Relaxed structures from a DFT study of these cases:
- a regular Si-Si bond with added F near the interface of SiO2 on Si(001)
- a regular Si-Si bond near the interface of SiO2 on Si(001)

They can include metastable forms and reference structures, such as a clean host or a free molecule. Learned potentials proposed many of the starting structures, and made any amorphous part.

A periodic cell (FH6O86Si166, net moment 1 μB), relaxed in r2SCAN:
259
Lattice="12.1738 0 0 0 12.1738 0 -0.3008 0.1299 29.8115" pbc="T T T"
O 1.042 8.401 0.016
O 5.963 6.09 0.092
Si 9.402 11.284 0.122
O 3.84 1.422 0.23
Si 2.531 8.999 0.419
O 10.504 10.18 0.532
Si 2.292 0.958 0.555
Si 4.492 5.563 0.621
Si 7.491 6.612 0.598
Si 11.768 7.762 0.55
Si 7.158 10.572 0.627
Si 5.333 1.952 0.682
Si 11.91 3.914 0.763
Si 9.557 3.329 0.94
O 9.872 0.354 1.026
Si 2.366 11.019 1.726
Si 3.546 7.356 1.841
Si 6.153 0.095 1.922
Si 12.092 5.927 1.942
Si 7.236 8.577 1.905
Si 10.951 9.466 1.949
Si 1.138 2.465 1.981
Si 4.846 3.757 2.082
Si 8.382 4.992 2.065
Si 9.658 1.424 2.243
Si 1.759 6.667 3.239
Si 5.366 8.018 3.237
Si 0.553 10.435 3.19
Si 4.219 11.588 3.161
Si 2.949 3.15 3.326
Si 9.059 9.095 3.319
Si 6.649 4.295 3.447
Si 10.25 5.582 3.365
Si 7.818 0.696 3.457
Si 11.593 1.793 3.458
Si 3.577 1.236 4.589
Si 1.151 8.564 4.567
Si 4.781 9.811 4.635
Si 10.892 3.705 4.689
Si 2.367 4.94 4.718
Si 5.997 6.194 4.667
Si 8.46 10.96 4.678
Si -0.028 12.129 4.745
Si 7.213 2.485 4.814
Si 9.669 7.357 4.766
Si 1.8 0.624 6.032
Si 0.53 4.323 6.049
Si 4.199 5.548 6.047
Si 11.535 7.986 6.027
Si 2.957 9.172 5.984
Si 6.615 10.373 6.022
Si 5.349 1.846 6.052
Si 9.082 3.09 6.08
Si 7.818 6.748 6.067
Si 10.275 11.566 6.054
Si 9.682 1.244 7.404
Si 1.154 2.472 7.378
Si 4.78 3.694 7.396
Si 8.44 4.915 7.423
Si -0.063 6.15 7.402
Si 3.576 7.368 7.397
Si 7.217 8.566 7.426
Si 10.892 9.768 7.432
Si 2.375 10.978 7.396
Si 6.001 12.199 7.397
Si 7.836 0.649 8.743
Si 11.504 1.869 8.751
Si 2.964 3.09 8.753
Si 6.609 4.286 8.766
Si 10.28 5.532 8.758
Si 1.76 6.74 8.76
Si 5.4 7.945 8.781
Si 9.054 9.155 8.784
Si 0.543 10.406 8.768
Si 4.185 11.581 8.763
Si -0.066 0.064 10.127
Si 3.57 1.255 10.103
Si 7.238 2.469 10.122
Si 10.904 3.702 10.117
Si 2.376 4.91 10.123
Si 5.994 6.101 10.147
Si 9.644 7.313 10.146
Si 1.13 8.56 10.106
Si 4.792 9.771 10.131
Si 8.444 11.008 10.113
Si 1.754 0.669 11.492
Si 5.398 1.854 11.456
Si 9.066 3.112 11.475
Si 0.573 4.285 11.483
Si 4.175 5.502 11.531
Si 7.822 6.686 11.521
Si 11.485 7.936 11.467
Si 2.954 9.144 11.457
Si 6.617 10.403 11.473
Si 10.266 11.636 11.466
Si 5.998 0.056 12.837
Si 9.682 1.306 12.831
Si -0.029 6.112 12.818
Si 7.19 8.555 12.8
Si 10.834 9.774 12.777
Si 2.336 10.968 12.781
Si 1.194 2.49 12.901
Si 4.809 3.644 12.86
Si 8.448 4.87 12.93
Si 3.536 7.352 12.867
Si 8.992 9.203 14.132
Si 0.5 10.331 14.101
Si 4.143 11.56 14.145
Si 7.83 0.75 14.169
Si 11.502 1.91 14.216
Si 10.361 5.519 14.194
Si 5.377 7.981 14.181
Si 3.054 3.018 14.302
Si 6.579 4.227 14.291
Si 1.739 6.702 14.264
Si 9.718 7.404 15.446
Si 8.37 11.07 15.448
Si -0.103 12.161 15.425
Si 5.974 6.163 15.506
Si 3.592 1.107 15.644
Si 10.936 3.721 15.638
Si 2.507 4.899 15.617
Si 1.048 8.55 15.569
Si 4.776 9.788 15.561
Si 7.147 2.388 15.756
Si 7.944 6.581 16.665
Si 10.28 11.445 16.735
Si 1.767 0.115 16.818
Si 2.827 9.365 16.827
Si 6.445 10.924 16.794
Si 8.901 3.543 16.874
Si 0.689 4.331 16.948
Si 11.246 8.464 16.902
Si 5.538 1.043 17.019
Si 4.303 5.581 17.038
O 8.299 5.051 17.13
O 10.737 9.963 17.265
O 2.32 10.834 17.328
O 0.412 5.788 17.624
H 4.788 4.353 17.737
H 10.037 0.156 17.904
O 7.84 7.607 17.927
O 1.239 0.769 18.212
O 1.053 3.355 18.205
O 3.061 8.438 18.169
O 6.899 10.15 18.182
O 9.27 3.073 18.398
O 11.33 7.841 18.407
Si 4.13 7.315 18.672
Si 7.029 8.668 18.832
Si 11.701 6.343 18.859
O 10.369 5.452 18.978
O 5.529 8.084 18.974
Si 1.574 2.091 19.066
Si 4.601 1.321 19.225
O 3.187 2.161 19.256
Si 9.659 4.13 19.576
O 4.334 11.99 19.817
O 3.676 6.749 20.144
O 5.615 2.123 20.201
O 0.39 6.337 20.203
O 7.841 8.796 20.216
O 8.334 4.607 20.335
O 0.771 1.992 20.465
O 10.729 3.415 20.515
H 2.126 10.994 20.576
O 5.996 5.685 20.751
O 10.584 0.867 21.136
O 7.992 1.456 21.074
H 2.371 7.973 21.123
O 8.726 11.13 21.112
Si 3.453 11.364 21.061
Si 11.517 2.2 21.201
Si 4.666 6.353 21.392
Si 6.55 2.026 21.52
Si 7.234 4.921 21.454
Si 8.108 9.696 21.539
Si 9.104 0.426 21.646
Si 0.493 6.96 21.69
O 4.165 10.066 21.712
O 1.678 8.051 21.787
O 6.73 3.523 22.106
O 11.272 7.673 22.064
O 3.341 0.337 22.199
O 5.073 7.683 22.204
O 3.935 5.252 22.315
O 6.688 9.85 22.278
O 5.856 1.078 22.645
O 7.788 5.888 22.623
O 9.143 9.029 22.561
Si 5.23 9.245 22.604
O 11.755 2.647 22.736
O 0.718 5.698 22.672
O 3.874 2.68 23.116
Si 4.322 1.137 23.198
O 9.919 4.54 23.158
O 9.015 0.508 23.259
Si 10.34 8.22 23.256
Si 3.808 4.218 23.558
Si 8.89 5.627 23.783
Si 10.946 3.503 23.853
O 9.694 6.99 24.1
Si 1.023 5.294 24.198
O 5.029 9.41 24.208
O 2.375 4.434 24.255
O 11.23 9.123 24.265
O 11.282 0.235 24.47
Si 9.821 0.91 24.593
O 4.223 0.469 24.676
O 10.05 2.503 24.748
O -0.17 4.338 24.75
O 4.963 4.502 24.656
O 1.675 11.996 24.965
O 8.181 5.022 25.087
O 1.162 6.633 25.075
O 4.809 7.048 25.139
Si 5.465 8.489 25.481
Si 0.199 12.144 25.619
O 7.076 8.465 25.695
Si 4.885 5.6 25.845
Si 3.069 12.279 25.754
O 9.034 0.389 25.879
Si 11.145 9.359 25.879
O 9.571 9.4 26.185
O -0.26 10.738 26.311
Si 1.113 7.362 26.515
O 0.295 1.298 26.591
Si 7.721 5.115 26.633
O 2.263 8.502 26.562
O 2.894 1.391 26.735
O 3.587 5.264 26.729
O 11.867 8.123 26.651
O 3.306 11 26.707
O 6.194 5.637 26.762
Si 8.072 9.204 26.771
O 4.821 8.971 26.891
O 7.457 10.717 26.922
O 7.59 3.615 27.233
Si 8.279 12.078 27.204
O 8.714 6.149 27.337
Si 3.336 9.485 27.262
Si 1.542 1.918 27.465
O 1.723 3.539 27.631
O 1.342 6.203 27.648
O 7.306 1.07 27.752
Si 2.439 5.002 27.821
O 8.174 8.443 28.175
Si 7.336 2.55 28.407
O 9.359 11.767 28.373
Si 8.906 6.983 28.768
O 1.287 1.207 28.905
O 3.077 9.444 28.866
O 5.913 2.641 29.22
H -0.14 4.201 29.165
O 10.368 7.73 29.184
H 6.049 10.51 29.209
O 3.164 5.144 29.272
O 8.562 2.776 29.427
F 9.604 5.5 29.418

A periodic cell (FH6O86Si166, charge -1), relaxed in r2SCAN:
259
Lattice="12.1738 0 0 0 12.1738 0 -0.3008 0.1299 29.8115" pbc="T T T"
O 6.009 6.064 0.105
Si 9.372 11.287 0.142
O 3.798 1.375 0.226
Si 2.483 8.946 0.416
O 10.411 10.072 0.417
Si 2.254 0.922 0.577
Si 4.519 5.549 0.633
Si 11.747 7.665 0.611
Si 5.282 1.926 0.66
Si 9.599 3.348 0.667
Si 7.513 6.582 0.676
Si 7.137 10.587 0.651
Si 12.036 3.855 0.803
O 9.994 0.23 1.121
Si 2.337 10.978 1.691
Si 3.547 7.336 1.823
Si 6.144 0.115 1.922
Si 7.236 8.581 1.911
Si 10.915 9.439 1.872
Si 1.199 2.429 2.037
Si 8.459 4.909 2.028
Si 12.137 5.858 1.976
Si 9.704 1.495 2.14
Si 4.865 3.735 2.065
Si 0.514 10.425 3.149
Si 4.203 11.579 3.143
Si 5.359 8.013 3.23
Si 1.781 6.661 3.256
Si 9.064 9.109 3.311
Si 7.868 0.737 3.398
Si 2.996 3.138 3.353
Si 6.683 4.29 3.408
Si 10.272 5.564 3.367
Si 11.589 1.812 3.456
Si 1.145 8.568 4.538
Si 3.591 1.219 4.59
Si 6.018 6.182 4.635
Si 4.781 9.813 4.616
Si 8.463 10.99 4.637
Si 10.904 3.706 4.696
Si 2.393 4.935 4.72
Si 9.681 7.354 4.739
Si -0.042 12.127 4.708
Si 7.231 2.486 4.786
Si 1.792 0.616 6.01
Si 5.373 1.835 6.036
Si 0.547 4.322 6.046
Si 4.226 5.545 6.038
Si 7.83 6.749 6.046
Si 11.542 7.983 6.012
Si 2.953 9.174 5.964
Si 6.627 10.382 5.994
Si 10.276 11.564 6.036
Si 9.089 3.088 6.073
Si 9.69 1.239 7.389
Si 1.163 2.465 7.362
Si 4.799 3.686 7.379
Si 8.45 4.916 7.407
Si -0.05 6.151 7.388
Si 3.588 7.37 7.374
Si 7.227 8.571 7.397
Si 10.896 9.767 7.411
Si 2.377 10.979 7.378
Si 6.017 12.194 7.384
Si 7.85 0.644 8.735
Si 11.513 1.866 8.738
Si 2.976 3.087 8.735
Si 10.291 5.532 8.744
Si 1.774 6.741 8.745
Si 4.193 11.581 8.745
Si 6.621 4.285 8.755
Si 5.411 7.952 8.761
Si 9.061 9.152 8.767
Si 0.548 10.403 8.752
Si -0.057 0.062 10.114
Si 3.581 1.254 10.089
Si 7.25 2.467 10.11
Si 10.914 3.701 10.102
Si 2.389 4.908 10.106
Si 6.003 6.104 10.129
Si 9.653 7.312 10.132
Si 1.14 8.56 10.092
Si 4.802 9.774 10.116
Si 8.456 11.003 10.102
Si 5.409 1.853 11.445
Si 2.965 9.145 11.443
Si 1.764 0.668 11.48
Si 9.078 3.11 11.465
Si 0.584 4.285 11.469
Si 4.185 5.503 11.517
Si 7.83 6.686 11.507
Si 11.494 7.933 11.456
Si 6.627 10.403 11.462
Si 10.278 11.632 11.457
Si 6.009 0.056 12.828
Si 9.693 1.304 12.822
Si 4.82 3.645 12.848
Si -0.02 6.108 12.81
Si 7.202 8.554 12.789
Si 10.847 9.772 12.77
Si 2.348 10.968 12.77
Si 1.202 2.491 12.89
Si 8.459 4.87 12.919
Si 3.545 7.353 12.854
Si 9.004 9.202 14.122
Si 0.514 10.329 14.091
Si 4.155 11.559 14.136
Si 7.842 0.75 14.163
Si 11.511 1.909 14.21
Si 10.37 5.516 14.188
Si 5.386 7.982 14.168
Si 3.064 3.018 14.29
Si 6.589 4.228 14.282
Si 1.749 6.702 14.253
Si 9.731 7.405 15.44
Si 8.381 11.069 15.441
Si -0.089 12.158 15.418
Si 5.986 6.166 15.495
Si 3.602 1.107 15.635
Si 10.939 3.716 15.64
Si 2.515 4.897 15.608
Si 1.062 8.55 15.564
Si 4.787 9.786 15.555
Si 7.159 2.391 15.752
Si 7.954 6.589 16.655
Si 10.293 11.443 16.725
Si 1.781 0.11 16.81
Si 2.841 9.361 16.823
Si 6.455 10.924 16.786
Si 8.902 3.551 16.883
Si 0.697 4.326 16.938
Si 11.26 8.466 16.892
Si 5.548 1.043 17.01
Si 4.314 5.581 17.026
O 8.304 5.062 17.135
O 10.748 9.963 17.265
O 2.334 10.83 17.33
O 0.413 5.78 17.619
H 4.802 4.359 17.735
H 10.05 0.157 17.894
O 7.852 7.616 17.92
O 1.259 0.765 18.209
O 1.065 3.354 18.202
O 3.077 8.437 18.172
O 6.903 10.156 18.184
O 9.247 3.095 18.422
O 11.35 7.846 18.403
Si 4.147 7.31 18.664
Si 7.039 8.671 18.825
Si 11.71 6.345 18.851
O 10.369 5.469 18.987
O 5.544 8.079 18.979
Si 1.591 2.089 19.056
Si 4.616 1.324 19.216
O 3.203 2.166 19.254
Si 9.668 4.146 19.592
O 4.344 11.998 19.822
O 3.704 6.733 20.141
O 5.628 2.121 20.202
O 0.403 6.33 20.194
O 7.849 8.8 20.214
O 8.382 4.627 20.413
O 0.79 1.984 20.459
O 10.761 3.42 20.499
H 2.14 10.994 20.581
O 6.041 5.697 20.784
O 10.595 0.874 21.134
O 8.002 1.453 21.086
H 2.386 7.963 21.112
O 8.74 11.13 21.117
Si 3.466 11.37 21.063
Si 11.537 2.203 21.191
Si 4.691 6.352 21.394
Si 6.555 2.017 21.524
Si 7.256 4.917 21.511
Si 8.124 9.693 21.537
Si 9.12 0.427 21.65
Si 0.513 6.945 21.682
O 4.19 10.074 21.708
O 1.694 8.042 21.776
O 6.733 3.509 22.123
O 11.292 7.651 22.07
O 3.346 0.333 22.212
O 5.078 7.688 22.205
O 3.967 5.244 22.315
O 6.711 9.84 22.293
O 9.167 9.021 22.549
O 5.86 1.065 22.646
Si 5.243 9.248 22.605
O 11.774 2.658 22.723
O 0.751 5.68 22.657
O 7.768 5.851 22.729
O 3.886 2.675 23.127
Si 4.33 1.13 23.211
O 9.941 4.556 23.183
O 9.04 0.501 23.264
Si 10.363 8.216 23.253
Si 3.84 4.216 23.562
Si 10.975 3.507 23.85
Si 8.918 5.625 23.851
O 9.712 7.005 24.118
Si 1.05 5.296 24.191
O 5.029 9.411 24.208
O 2.412 4.455 24.263
O 11.256 9.129 24.252
O 11.323 0.241 24.45
Si 9.861 0.913 24.589
O 4.237 0.468 24.691
O 10.078 2.506 24.736
O -0.133 4.33 24.745
O 5.004 4.49 24.655
O 1.702 11.98 24.979
O 1.147 6.646 25.052
O 4.828 7.033 25.112
O 8.298 5.037 25.209
Si 5.459 8.478 25.474
Si 0.224 12.15 25.617
O 7.078 8.459 25.677
Si 4.912 5.594 25.84
Si 3.091 12.266 25.778
O 9.102 0.404 25.89
Si 11.165 9.365 25.865
O 9.58 9.403 26.15
O -0.256 10.745 26.305
Si 1.118 7.361 26.503
O 2.263 8.506 26.516
O 0.316 1.304 26.58
Si 7.747 5.127 26.73
O 3.612 5.263 26.715
O 11.868 8.127 26.651
Si 8.063 9.282 26.687
O 3.338 10.979 26.714
O 2.905 1.365 26.767
O 6.221 5.661 26.754
O 7.438 10.774 26.784
O 4.82 8.936 26.891
Si 8.231 12.132 27.16
Si 3.332 9.461 27.264
O 7.604 3.651 27.353
Si 1.552 1.915 27.487
O 8.688 6.196 27.481
O 7.171 1.094 27.562
O 1.758 3.535 27.608
O 1.367 6.198 27.62
Si 2.467 4.998 27.819
O 8.153 8.622 28.157
Si 7.223 2.484 28.4
O 9.235 11.837 28.391
Si 8.751 7.212 28.764
O 1.248 1.219 28.919
O 3.035 9.388 28.851
O 5.763 2.601 29.122
F 9.479 4.553 29.203
H 6.062 10.526 29.206
H 0.097 4.26 29.259
O 3.205 5.153 29.252
O 10.294 7.452 29.279
O 8.35 2.426 29.536
O 0.694 8.452 29.807

A periodic cell (FH6O86Si166, charge -1), relaxed in r2SCAN:
259
Lattice="12.1738 0 0 0 12.1738 0 -0.3008 0.1299 29.8115" pbc="T T T"
O 0.963 8.337 0.015
O 5.961 6.086 0.125
Si 9.358 11.267 0.101
O 3.771 1.362 0.285
Si 2.463 8.949 0.396
O 10.434 10.14 0.518
Si 2.212 0.923 0.558
Si 4.482 5.552 0.648
Si 11.714 7.709 0.644
Si 7.114 10.573 0.628
Si 11.878 3.923 0.698
Si 7.457 6.64 0.654
Si 5.253 1.887 0.751
Si 9.514 3.313 0.85
O 9.844 0.351 0.983
Si 2.304 10.976 1.686
Si 3.512 7.342 1.83
Si 1.076 2.454 1.946
Si 7.194 8.597 1.933
Si 10.905 9.454 1.949
Si 6.1 0.057 1.955
Si 8.401 4.99 2.027
Si 12.084 5.876 1.969
Si 4.808 3.736 2.086
Si 9.631 1.43 2.193
Si 5.317 8.017 3.244
Si 0.511 10.421 3.185
Si 4.154 11.55 3.159
Si 2.895 3.145 3.314
Si 1.749 6.642 3.253
Si 9.026 9.102 3.336
Si 7.799 0.694 3.437
Si 11.55 1.794 3.442
Si 6.638 4.292 3.409
Si 10.236 5.561 3.381
Si 3.529 1.224 4.561
Si 5.983 6.183 4.643
Si 1.115 8.546 4.55
Si 4.736 9.8 4.641
Si 10.86 3.688 4.694
Si 2.348 4.922 4.722
Si 8.435 10.969 4.675
Si 12.112 12.126 4.722
Si 7.196 2.489 4.788
Si 9.643 7.348 4.759
Si 1.767 0.616 6.02
Si 5.321 1.838 6.017
Si 0.507 4.309 6.049
Si 4.19 5.53 6.037
Si 11.511 7.971 6.023
Si 2.917 9.151 5.982
Si 6.585 10.373 6.013
Si 9.054 3.076 6.082
Si 7.792 6.738 6.06
Si 10.255 11.56 6.051
Si 9.662 1.232 7.401
Si 1.133 2.459 7.372
Si 4.766 3.678 7.38
Si 8.419 4.906 7.416
Si 12.09 6.136 7.395
Si 3.557 7.35 7.384
Si 7.197 8.562 7.41
Si 10.872 9.758 7.421
Si 2.345 10.968 7.381
Si 5.976 12.199 7.378
Si 7.815 0.638 8.734
Si 11.487 1.857 8.748
Si 2.949 3.079 8.742
Si 4.163 11.572 8.746
Si 6.591 4.271 8.759
Si 10.261 5.521 8.753
Si 1.744 6.723 8.752
Si 5.381 7.937 8.768
Si 9.035 9.144 8.773
Si 0.524 10.393 8.761
Si -0.08 0.052 10.121
Si 3.556 1.244 10.092
Si 7.226 2.457 10.115
Si 10.891 3.692 10.11
Si 2.365 4.897 10.116
Si 5.98 6.092 10.134
Si 9.63 7.304 10.138
Si 1.119 8.548 10.096
Si 4.778 9.764 10.116
Si 8.428 10.996 10.102
Si 5.387 1.84 11.447
Si 2.945 9.134 11.447
Si 1.744 0.655 11.484
Si 9.057 3.099 11.469
Si 0.563 4.272 11.477
Si 4.164 5.492 11.522
Si 7.81 6.675 11.511
Si 11.475 7.924 11.459
Si 6.604 10.389 11.462
Si 10.253 11.621 11.458
Si 9.678 1.293 12.823
Si 4.804 3.634 12.85
Si -0.035 6.101 12.811
Si 7.184 8.543 12.793
Si 10.828 9.762 12.772
Si 2.331 10.957 12.776
Si 5.992 12.215 12.827
Si 1.188 2.477 12.894
Si 8.442 4.86 12.922
Si 3.531 7.344 12.859
Si 8.988 9.189 14.125
Si 0.497 10.316 14.095
Si 4.143 11.543 14.139
Si 7.827 0.737 14.158
Si 11.499 1.894 14.212
Si 10.356 5.508 14.186
Si 5.373 7.97 14.175
Si 3.054 3.002 14.291
Si 6.574 4.219 14.283
Si 1.736 6.69 14.254
Si 9.716 7.393 15.444
Si 8.372 11.06 15.44
Si -0.097 12.146 15.425
Si 5.976 6.155 15.503
Si 3.603 1.093 15.636
Si 10.937 3.709 15.629
Si 2.512 4.885 15.602
Si 1.05 8.536 15.566
Si 4.777 9.773 15.561
Si 7.149 2.379 15.742
Si 7.945 6.574 16.667
Si 10.283 11.429 16.73
Si 1.786 0.094 16.807
Si 2.833 9.338 16.829
Si 6.449 10.916 16.788
Si 8.9 3.534 16.86
Si 0.698 4.317 16.932
Si 11.25 8.448 16.896
Si 5.549 1.039 17.017
Si 4.306 5.563 17.031
O 8.297 5.041 17.124
O 10.734 9.946 17.263
O 2.328 10.81 17.325
O 0.425 5.778 17.598
H 4.795 4.331 17.721
H 10.037 0.139 17.9
O 7.849 7.596 17.936
O 1.28 0.76 18.2
O 1.071 3.344 18.19
O 3.062 8.405 18.169
O 6.91 10.142 18.173
O 9.269 3.056 18.38
O 11.344 7.824 18.401
Si 4.143 7.29 18.674
Si 11.722 6.324 18.844
Si 7.035 8.663 18.832
O 10.391 5.429 18.952
O 5.532 8.082 18.956
Si 1.607 2.084 19.051
Si 4.637 1.341 19.232
O 3.219 2.176 19.247
Si 9.68 4.109 19.556
O 4.366 12.013 19.825
O 5.657 2.137 20.206
O 0.422 6.303 20.177
O 3.72 6.713 20.153
O 7.83 8.807 20.223
O 8.37 4.59 20.329
O 0.799 1.959 20.441
O 10.762 3.381 20.466
H 2.193 10.986 20.63
O 6.065 5.719 20.744
O 8.039 1.502 21.121
H 2.472 7.903 21.079
O 8.688 11.162 21.076
Si 3.516 11.394 21.094
O 10.609 0.859 21.17
Si 11.553 2.188 21.186
Si 4.728 6.351 21.405
Si 6.584 2.063 21.538
Si 7.295 4.949 21.46
Si 8.156 9.702 21.538
Si 9.12 0.425 21.665
Si 0.589 6.922 21.663
O 1.756 8.036 21.71
O 4.284 10.128 21.738
O 6.756 3.564 22.113
O 11.39 7.64 22.085
O 3.386 0.386 22.211
O 5.101 7.705 22.187
O 4.049 5.25 22.36
O 6.787 9.791 22.379
O 9.303 9.086 22.465
O 0.879 5.648 22.613
O 7.876 5.923 22.6
Si 5.289 9.246 22.639
O 5.89 1.117 22.662
O 11.833 2.693 22.686
O 10.035 4.643 23.139
Si 4.361 1.17 23.234
O 3.906 2.711 23.201
Si 10.444 8.253 23.23
O 9.037 0.425 23.28
Si 3.938 4.258 23.646
Si 11.018 3.549 23.806
Si 8.963 5.686 23.794
O 9.743 7.076 24.085
Si 1.12 5.306 24.171
O 11.325 9.165 24.244
O 5.016 9.376 24.232
O 2.52 4.547 24.359
O 11.324 0.249 24.465
Si 9.862 0.933 24.573
O 10.071 2.522 24.598
O 4.271 0.459 24.692
O -0.052 4.318 24.706
O 5.135 4.485 24.699
O 1.13 6.701 24.974
O 1.727 11.988 24.977
O 8.253 5.147 25.091
O 4.872 6.995 25.19
Si 5.489 8.449 25.494
O 7.112 8.5 25.624
Si 0.245 12.168 25.612
Si 3.118 12.27 25.773
O 9.102 0.514 25.914
Si 5.162 5.565 25.928
Si 11.217 9.379 25.858
O 9.63 9.41 26.135
O -0.22 10.766 26.317
Si 1.177 7.382 26.435
O 2.313 8.536 26.449
O 0.346 1.335 26.556
Si 8.099 9.294 26.635
Si 8.04 4.888 26.721
O 6.516 5.757 26.719
O -0.244 8.146 26.652
O 7.487 10.792 26.744
O 3.367 10.996 26.73
O 2.939 1.374 26.759
F 9.436 3.991 26.835
O 3.868 5.176 26.843
O 4.864 8.951 26.913
O 7.132 3.549 27.203
Si 3.366 9.466 27.245
Si 8.292 12.125 27.172
Si 1.584 1.939 27.456
O 1.509 6.202 27.51
O 1.812 3.552 27.604
O 8.747 6.033 27.726
O 7.257 1.004 27.794
Si 2.585 4.993 27.781
O 8.16 8.616 28.102
O 9.332 11.714 28.348
Si 7.184 2.511 28.388
Si 8.715 7.228 28.77
O 3.011 9.371 28.831
O 1.261 1.232 28.887
H -0.152 4.288 29.115
H 6.013 10.494 29.205
O 5.819 2.521 29.284
O 8.456 2.837 29.345
O 3.147 5.157 29.302
O 10.237 7.51 29.358
